Relaxed structures: InP/Hg0.5Cd0.5S0.9375Se0.0625 on InP(110)

Each layer is strained to the substrate's lattice, and an alloy is one quasirandom cell.

Bulk Hg0.5Cd0.5S0.9375Se0.0625, strained in its (110) plane (8 Cd, 8 Hg, 15 S and 1 Se atoms), relaxed in r2SCAN+rVV10:
32
Lattice="8.3226 0 0 0 11.77 0 0 0 8.3688" pbc="T T T"
Hg 0.054 0.051 1.049
S 2.091 4.434 1.047
Cd 4.165 5.899 1.05
Se 6.245 10.258 1.047
Hg 4.112 0.05 1.054
S 6.224 4.413 1.059
Hg 8.312 5.897 1.054
S 2.082 10.27 1.057
Hg 2.088 2.97 3.146
Cd 6.241 2.954 3.137
S 4.145 7.334 3.146
Cd 2.084 8.82 3.143
S 4.17 1.487 3.168
S 8.321 1.502 3.151
S 0.013 7.35 3.168
Cd 6.236 8.765 3.209
Cd 4.157 0.003 5.23
S 2.083 4.442 5.232
S 6.242 4.423 5.21
Cd 0.001 5.869 5.229
Cd 4.163 5.877 5.225
S 2.094 10.294 5.214
S 6.221 10.29 5.23
Hg 8.319 11.764 5.225
S 0.007 1.488 7.308
S 4.152 1.473 7.301
Hg 2.084 2.973 7.318
Hg 6.236 2.959 7.317
S 0.001 7.333 7.3
S 4.167 7.317 7.312
Hg 2.088 8.822 7.313
Cd 6.241 8.771 7.253

A superlattice of the two layers (16 Cd, 16 Hg, 32 In, 32 P, 30 S and 2 Se atoms), relaxed in r2SCAN:
128
Lattice="8.3226 0 0 0 11.77 0 0 0 33.3828" pbc="T T T"
In 4.191 0.051 1.049
In 8.292 0.053 1.047
P 6.242 10.351 1.007
P 2.081 4.518 1.083
P 6.242 4.514 1.073
In 0 5.956 1.061
In 4.162 5.955 1.063
P 2.08 10.416 1.083
P 4.164 1.577 3.094
P 8.32 1.576 3.095
In 2.08 3.041 3.143
In 6.242 3.048 3.144
P 4.166 7.473 3.106
P 8.318 7.473 3.105
In 2.08 8.935 3.141
In 6.242 8.957 3.116
In 4.162 0.11 5.183
In 8.321 0.109 5.185
P 2.081 4.523 5.21
P 6.242 4.525 5.215
In 0 5.994 5.185
In 4.161 5.995 5.188
P 2.081 10.41 5.215
P 6.242 10.409 5.205
P 0 1.583 7.266
P 4.161 1.583 7.264
In 2.081 3.053 7.288
In 6.242 3.052 7.292
P 0.001 7.466 7.265
P 4.16 7.464 7.271
In 2.081 8.937 7.292
In 6.241 8.934 7.279
In 0 0.109 9.343
In 4.161 0.109 9.341
In 0 5.996 9.344
P 2.08 4.525 9.364
P 6.242 4.524 9.371
In 4.161 5.995 9.353
P 2.08 10.41 9.37
P 6.242 10.411 9.353
P 4.162 1.579 11.419
P 8.321 1.575 11.424
In 2.08 3.044 11.438
P 4.163 7.471 11.427
P 8.321 7.475 11.415
In 6.24 8.945 11.435
In 6.242 3.051 11.451
In 2.083 8.94 11.454
In 0.002 0.101 13.501
In 4.159 0.109 13.497
P 2.085 4.536 13.504
P 6.237 4.531 13.531
In 0.001 5.99 13.481
In 4.16 6.013 13.514
P 2.084 10.405 13.547
P 6.238 10.408 13.525
P 0.008 7.464 15.54
In 6.211 8.851 15.541
P 0.01 1.596 15.551
P 4.151 1.594 15.556
In 2.08 3.045 15.56
In 6.242 3.02 15.583
P 4.156 7.391 15.633
In 2.114 8.88 15.593
Hg 0.065 0.121 17.507
Hg 4.103 0.131 17.524
Hg 8.314 6.005 17.509
S 6.252 4.341 17.724
S 2.069 4.358 17.703
Cd 4.167 5.857 17.654
S 2.083 10.218 17.725
Se 6.244 10.24 17.753
S 4.173 1.342 19.815
S 8.32 1.343 19.794
Hg 2.084 2.807 19.795
Cd 6.248 2.803 19.788
S 0.014 7.2 19.811
S 4.145 7.208 19.811
Cd 2.073 8.687 19.783
Cd 6.247 8.625 19.851
S 6.24 4.287 21.849
S 2.086 4.303 21.866
Cd 0.001 5.73 21.878
Cd 4.163 5.745 21.886
S 6.22 10.149 21.878
S 2.094 10.156 21.856
Cd 4.157 11.635 21.881
Hg 8.317 11.624 21.877
S 0.002 7.196 23.948
Cd 6.243 8.644 23.913
S 4.15 1.338 23.951
S 0.007 1.353 23.956
Hg 2.083 2.849 23.966
Hg 6.235 2.828 23.962
S 4.168 7.185 23.971
Hg 2.088 8.696 23.96
S 2.086 4.303 26.066
S 6.224 4.276 26.074
Cd 4.165 5.766 26.075
Hg 8.303 5.776 26.079
S 2.081 10.138 26.072
Se 6.247 10.126 26.077
Hg 0.054 11.7 26.074
Hg 4.114 11.695 26.079
Cd 2.084 8.677 28.149
S 0.003 1.374 28.178
S 4.167 1.362 28.189
Cd 6.243 2.822 28.156
Hg 2.089 2.86 28.176
S 0.011 7.21 28.204
S 4.146 7.192 28.179
Cd 6.234 8.629 28.236
S 6.241 4.283 30.233
S 2.099 10.146 30.219
Hg 0.009 11.614 30.232
Cd 4.149 11.643 30.243
S 2.082 4.287 30.285
Cd 0.003 5.724 30.262
Cd 4.158 5.731 30.256
S 6.218 10.162 30.253
S 4.162 1.394 32.305
S 8.319 1.402 32.308
S 0.009 7.285 32.31
S 4.156 7.281 32.31
Cd 6.244 8.796 32.395
Hg 2.08 2.994 32.539
Hg 6.24 3.018 32.504
Hg 2.084 8.935 32.514
